Relaxed point defects in MgMo2O7 (P21/c)

Each is one defect in a periodic cell, named by the atoms that it adds and removes. Nearby atoms may have rearranged, and its site needn't be the most stable one. Unless it was free, the lattice is the bulk crystal's, which may come from another functional.

One interstitial Zn atom (Mg8Mo16O56Zn), relaxed in r2SCAN with the lattice free:
81
Lattice="8.1228 5.688 0.0227 -8.1344 5.7052 0.0721 1.6872 -16.9817 13.3689" pbc="T T T"
O 0.601 7.795 0.896
O 0.768 2.066 1.088
O -2.003 5.034 1.111
O 5.986 5.091 1.064
Mg 7.344 3.569 1.222
O 0.799 -0.791 1.276
O -2.27 7.822 1.291
O -2.113 2.193 1.369
O 3.404 6.566 1.421
O 0.843 4.993 1.515
O 3.427 0.618 1.56
Mg -0.592 3.547 1.69
Mo 1.547 6.555 1.776
Mo -2.914 0.743 1.868
Mo 1.556 0.655 1.853
Mo -2.875 6.35 1.94
O -0.716 -2.192 3.216
O 3.858 3.935 3.238
O 3.639 -1.862 3.351
O -6.755 1.229 3.4
O 5.655 0.593 3.536
O 1.277 0.735 3.521
O -2.672 0.598 3.561
O -0.624 3.582 3.644
Mo -4.695 -2.063 4.844
Mo -0.361 -2.078 4.906
Mo 3.329 -2.103 5.007
O 1.64 3.802 5.015
O 1.465 -2.085 5.28
O 3.991 2.026 5.281
O 3.927 -3.662 5.44
Mo -0.276 3.711 5.404
O -0.981 -0.591 5.506
Mg -2.631 0.668 5.567
Mg 5.556 0.765 5.561
O 7.191 -0.442 5.692
O -1.471 2.251 5.667
O -1.219 -3.348 5.763
O -3.881 -0.855 5.906
O 4.216 -0.826 5.904
O 0.517 -8.259 7.161
O 5.762 -4.886 7.548
Mo 6.792 -3.169 7.534
O -2.678 -4.746 7.649
Mg 4.249 -6.397 7.882
O -5.659 -4.991 7.889
O 2.759 -2.24 7.874
O 3.002 -7.986 8.048
Mg -4.045 -6.334 7.96
O 2.784 -5.048 8.139
O -2.376 -7.657 8.178
O 0.19 -3.686 8.232
O -2.127 -1.878 8.19
Mo 1.807 -9.223 8.458
Mo -1.659 -3.562 8.491
Mo 2.012 -3.601 8.67
O -0.193 -9.837 8.784
Zn 6.842 -5.785 8.943
O -4.029 -6.207 9.976
O 4.83 -6.032 9.967
O 0.372 -6.335 10.136
O -1.922 -3.829 10.142
O 1.996 -9.297 10.186
O 7.823 -6.694 10.415
O 2.222 -3.408 10.374
Mo 4.458 -11.971 11.592
Mo 4.521 -6.334 11.675
Mo 0.04 -6.23 11.797
O 3.617 -7.779 11.898
O -1.845 -6.197 11.989
Mo -0.094 -12.12 12.121
O 3.875 -13.474 12.219
O 0.604 -10.558 12.243
Mg 2.154 -9.189 12.158
Mg 2.358 -14.844 12.327
O 0.791 -4.77 12.346
O -4.451 -10.682 12.369
O 3.586 -10.678 12.386
O -1.979 -12.176 12.505
O 0.817 -7.648 12.556
O 1.028 -13.339 12.678
